Relaxed structures: P-4m2 AlInAs2(100) [zincblende (110)] on P21/c HfO2(111)

2 cells of AlInAs2(100) on 1 of HfO2(111), with [01-1] along [1-10]; the film is strained by +4.5% and −4.7% in the plane and −0.5% along its normal. The learned potential PET-MAD placed the film on the substrate, for up to three pairs of terminations. DFT then relaxed up to 6 Å on each side of the interface, with the rest of the substrate held and the rest of the film rigid, and the same atoms of each slab alone.

The interface (12 Al, 24 As, 28 Hf, 12 In and 56 O atoms), relaxed in r2SCAN+rVV10:
132
Lattice="7.2577 0 0 -3.0792 6.7073 0 0 0 57.6" pbc="T T F"
O 6.05 1.411 7.106
O 3.15 2.099 7.366
O -2.011 6.27 7.418
O 1.466 5.434 7.621
Hf 3.311 6.417 8.047
Hf 2.819 0.131 8.115
Hf 5.031 2.633 8.296
Hf 1.735 3.395 8.378
O 3.644 4.27 8.703
O -0.323 3.401 8.751
O 4.726 0.867 9.23
O 1.789 1.541 9.357
O -0.544 5.865 9.886
O 3.813 6.518 10.083
O 1.659 4.09 10.307
O 5.049 3.101 10.503
Hf -0.353 4.079 10.822
Hf 3.553 4.56 10.943
Hf 1.497 0.549 11.099
Hf 5.364 1.019 11.216
O -0.002 1.998 11.541
O 3.383 0.969 11.734
O -1.891 5.281 11.944
O 2.544 5.975 12.199
O 3.06 3.529 12.654
O 0.246 4.245 12.913
O 5.3 1.898 13.142
O 1.431 0.823 13.322
Hf 3.329 1.791 13.684
Hf -0.057 2.284 13.769
Hf 2.095 4.954 13.917
Hf -1.291 5.447 14.001
O 0.607 6.415 14.363
O 3.996 5.34 14.543
O 1.792 2.993 14.772
O -1.022 3.709 15.031
O -0.514 1.234 15.465
O 3.93 1.95 15.724
O -1.353 6.31 15.953
O 2.035 5.235 16.133
Hf 3.934 6.203 16.495
Hf 0.547 6.696 16.579
Hf 5.778 2.659 16.728
Hf 2.392 3.152 16.812
O 4.29 4.12 17.174
O 0.421 3.045 17.354
O 5.475 0.698 17.583
O 2.662 1.414 17.842
O 0.09 5.646 18.275
O -2.724 6.363 18.535
O 2.33 4.016 18.764
O 5.719 2.941 18.944
Hf 0.359 3.908 19.305
Hf 4.231 4.401 19.39
Hf 2.204 0.365 19.538
Hf 6.075 0.858 19.623
O 0.716 1.826 19.985
O 4.105 0.751 20.164
O -1.178 5.11 20.394
O 3.266 5.827 20.653
O 3.77 3.357 21.096
O 0.952 4.049 21.36
O 6.026 1.716 21.585
O 2.138 0.652 21.771
Hf 4.062 1.602 22.123
Hf 0.648 2.093 22.231
Hf 2.765 4.804 22.341
Hf -0.571 5.262 22.436
O 1.262 6.248 22.751
O 4.671 5.259 22.92
O 2.553 2.807 23.221
O -0.285 3.547 23.511
O 0.279 1.117 23.968
O 4.761 1.722 24.162
O -0.642 6.019 24.471
O 2.654 5.121 24.555
Hf -2.654 5.944 24.863
Hf 1.125 6.611 25.136
Hf -0.733 2.5 25.236
Hf 3.113 2.991 25.18
O 4.875 3.992 25.482
O 1.172 3.032 26.024
O 6.525 0.395 26.145
O 3.273 1.334 26.155
As 1.006 5.71 27.718
Al 0.969 3.331 27.829
Al 6.118 0.284 27.931
As 5.953 2.646 27.947
In 2.742 0.042 29.708
As 2.272 2.592 29.775
As 4.396 6.117 29.785
In 4.64 3.569 29.925
Al 6.28 0.103 31.837
Al 1.108 3.405 31.817
As 0.949 5.86 31.816
As 6.086 2.546 31.85
In 2.662 0.08 33.885
As 2.265 2.672 33.883
In 4.751 3.433 33.885
As 4.354 6.026 33.883
Al 6.282 0.074 35.942
As -1.151 2.523 35.943
Al 1.114 3.428 35.942
As 0.938 5.877 35.943
In 2.662 0.08 38.003
As 2.265 2.672 38.001
In 4.751 3.433 38.003
As 4.354 6.026 38.001
Al 6.282 0.074 40.06
As -1.151 2.523 40.062
Al 1.114 3.428 40.06
As 0.938 5.877 40.062
In 2.662 0.08 42.121
As 2.265 2.672 42.119
In 4.751 3.433 42.121
As 4.354 6.026 42.119
Al 6.282 0.074 44.178
As -1.151 2.523 44.18
Al 1.114 3.428 44.178
As 0.938 5.877 44.18
In 2.65 0.093 46.205
As 2.241 2.689 46.248
In 4.74 3.446 46.205
As 4.331 6.043 46.248
As -1.154 2.526 48.284
As 0.935 5.88 48.284
Al 6.283 0.072 48.359
Al 1.114 3.426 48.359
In 2.286 0.329 49.818
In 4.375 3.682 49.818
As 2.093 2.781 50.517
As 4.182 6.134 50.517

The strained slab of P-4m2 AlInAs2(100) [zincblende (110)] alone (12 Al, 24 As and 12 In atoms), relaxed in r2SCAN+rVV10:
48
Lattice="7.2577 0 0 -3.0792 6.7073 0 0 0 38.4" pbc="T T F"
As 5.975 2.578 7.652
As 0.806 5.931 7.652
Al 5.898 0.292 8.442
Al 0.73 3.646 8.442
In 2.662 0.056 9.855
In 4.751 3.41 9.855
As 2.265 2.644 10.042
As 4.354 5.998 10.042
As 6.056 2.537 12.008
As 0.888 5.891 12.008
Al 6.248 0.078 12.075
Al 1.079 3.432 12.075
In 2.639 0.07 14.101
As 2.242 2.663 14.099
In 4.728 3.424 14.101
As 4.331 6.017 14.099
Al 6.259 0.065 16.158
As 6.083 2.514 16.16
Al 1.091 3.418 16.158
As 0.915 5.867 16.16
In 2.639 0.07 18.219
As 2.242 2.663 18.217
In 4.728 3.424 18.219
As 4.331 6.017 18.217
Al 6.259 0.065 20.276
As 6.083 2.514 20.278
Al 1.091 3.418 20.276
As 0.915 5.867 20.278
In 2.639 0.07 22.337
As 2.242 2.663 22.335
In 4.728 3.424 22.337
As 4.331 6.017 22.335
Al 6.259 0.065 24.394
As 6.083 2.514 24.396
Al 1.091 3.418 24.394
As 0.915 5.867 24.396
In 2.627 0.083 26.422
In 4.716 3.437 26.422
As 2.218 2.679 26.464
As 4.307 6.033 26.464
As 6.08 2.516 28.5
As 0.912 5.87 28.5
Al 6.26 0.062 28.575
Al 1.091 3.416 28.575
In 2.262 0.319 30.034
In 4.352 3.673 30.034
As 2.069 2.771 30.734
As 4.159 6.125 30.734

The interface (12 Al, 24 As, 28 Hf, 12 In and 56 O atoms), relaxed in r2SCAN+rVV10:
132
Lattice="7.2577 0 0 -3.0792 6.7073 0 0 0 57.6" pbc="T T F"
O 6.05 1.411 6.955
O 3.15 2.099 7.214
O -2.011 6.27 7.266
O 1.466 5.434 7.47
Hf 3.311 6.417 7.896
Hf 2.819 0.131 7.964
Hf 5.031 2.633 8.145
Hf 1.735 3.395 8.227
O -0.323 3.401 8.6
O 3.644 4.27 8.551
O 4.726 0.867 9.078
O 1.789 1.541 9.205
O -0.544 5.865 9.734
O 3.813 6.518 9.932
O 1.659 4.09 10.155
O 5.049 3.101 10.352
Hf -0.353 4.079 10.671
Hf 3.553 4.56 10.791
Hf 1.497 0.549 10.948
Hf 5.364 1.019 11.065
O -0.002 1.998 11.389
O 3.383 0.969 11.582
O -1.891 5.281 11.793
O 2.544 5.975 12.048
O 3.06 3.529 12.503
O 0.246 4.245 12.762
O 5.3 1.898 12.991
O 1.431 0.823 13.171
Hf 3.329 1.791 13.533
Hf -0.057 2.284 13.617
Hf 2.095 4.954 13.765
Hf -1.291 5.447 13.85
O 0.607 6.415 14.212
O 3.996 5.34 14.392
O 1.792 2.993 14.621
O -1.022 3.709 14.88
O -0.514 1.234 15.313
O 3.93 1.95 15.572
O -1.353 6.31 15.802
O 2.035 5.235 15.981
Hf 3.934 6.203 16.343
Hf 0.547 6.696 16.428
Hf 5.778 2.659 16.576
Hf 2.392 3.152 16.66
O 4.29 4.12 17.022
O 0.421 3.045 17.202
O 5.475 0.698 17.431
O 2.662 1.414 17.691
O 0.09 5.646 18.124
O -2.724 6.363 18.383
O 2.33 4.016 18.612
O 5.719 2.941 18.792
Hf 0.359 3.908 19.154
Hf 4.231 4.401 19.238
Hf 2.204 0.365 19.387
Hf 6.075 0.858 19.471
O 0.716 1.826 19.833
O 4.105 0.751 20.013
O -1.178 5.11 20.242
O 3.266 5.827 20.501
O 3.773 3.363 20.942
O 0.952 4.066 21.21
O 6.02 1.714 21.424
O 2.138 0.647 21.614
Hf 4.053 1.607 21.959
Hf 0.644 2.098 22.067
Hf 2.765 4.8 22.191
Hf -0.566 5.273 22.302
O 1.275 6.251 22.631
O 4.675 5.254 22.79
O 2.539 2.809 23.047
O -0.323 3.533 23.337
O 0.282 1.111 23.786
O 4.716 1.738 23.982
O 2.66 5.08 24.415
O -0.623 6.042 24.356
Hf -2.655 5.949 24.714
Hf 3.123 2.972 25.015
Hf 1.204 6.645 24.986
Hf -0.697 2.501 25.084
O 4.891 3.985 25.387
O 1.167 2.99 25.757
O 6.386 0.43 25.859
O 3.377 1.352 26.069
As 0.812 5.678 27.688
As 5.949 2.61 27.925
In 1.171 3.178 28.017
In 6.136 0.103 28.124
As 2.717 2.243 29.846
As -2.525 5.721 29.803
Al -0.214 6.511 29.758
Al 4.905 3.296 29.935
As 6.072 2.466 31.935
In 1.307 3.198 31.868
As 0.897 5.787 31.866
In 3.378 6.588 31.89
As 2.645 2.309 33.941
Al 4.91 3.214 33.939
As -2.523 5.663 33.941
Al -0.258 6.567 33.939
As 6.061 2.458 35.998
In 1.29 3.219 36.001
As 0.893 5.812 35.998
In 3.379 6.573 36.001
As 2.645 2.309 38.059
Al 4.91 3.214 38.058
As -2.523 5.663 38.059
Al -0.258 6.567 38.058
As 6.061 2.458 40.117
In 1.29 3.219 40.119
As 0.893 5.812 40.117
In 3.379 6.573 40.119
As 2.645 2.309 42.177
Al 4.91 3.214 42.176
As -2.523 5.663 42.177
Al -0.258 6.567 42.176
As 6.061 2.458 44.235
In 1.29 3.219 44.237
As 0.893 5.812 44.235
In 3.379 6.573 44.237
As 2.625 2.33 46.322
Al 4.898 3.229 46.261
As -2.544 5.684 46.322
Al -0.271 6.583 46.261
As 6.082 2.443 48.286
As 0.913 5.796 48.286
In 1.313 3.205 48.477
In 3.402 6.558 48.477
Al 2.47 0.079 49.898
Al 4.559 3.432 49.898
As 2.545 2.365 50.67
As -2.623 5.719 50.67

The strained slab of P-4m2 AlInAs2(100) [zincblende (110)] alone (12 Al, 24 As and 12 In atoms), relaxed in r2SCAN+rVV10:
48
Lattice="7.2577 0 0 -3.0792 6.7073 0 0 0 38.4" pbc="T T F"
As 5.886 2.554 7.665
As 0.717 5.909 7.665
In 6.078 0.103 8.361
In 0.91 3.457 8.36
Al 4.907 3.2 9.824
Al -0.261 6.553 9.825
As 2.638 2.3 9.895
As -2.53 5.654 9.896
As 6.036 2.462 11.937
As 0.869 5.816 11.937
In 1.278 3.219 11.978
In 3.368 6.573 11.978
As 2.643 2.298 14.006
Al 4.908 3.202 14.004
As -2.526 5.651 14.006
Al -0.261 6.556 14.004
As 6.059 2.447 16.063
In 1.287 3.208 16.065
As 0.89 5.8 16.063
In 3.376 6.561 16.065
As 2.643 2.298 18.124
Al 4.908 3.202 18.122
As -2.526 5.651 18.124
Al -0.261 6.556 18.122
As 6.059 2.447 20.181
In 1.287 3.208 20.183
As 0.89 5.8 20.181
In 3.376 6.561 20.183
As 2.643 2.298 22.242
Al 4.908 3.202 22.241
As -2.526 5.651 22.242
Al -0.261 6.556 22.241
As 6.059 2.447 24.3
In 1.287 3.208 24.302
As 0.89 5.8 24.3
In 3.376 6.561 24.302
Al 4.895 3.217 26.326
Al -0.273 6.571 26.326
As 2.622 2.319 26.387
As -2.546 5.672 26.387
As 6.079 2.431 28.351
As 0.911 5.785 28.351
In 1.31 3.193 28.541
In 3.4 6.547 28.541
Al 2.467 0.067 29.963
Al 4.556 3.42 29.963
As 2.542 2.354 30.735
As 4.632 5.707 30.735
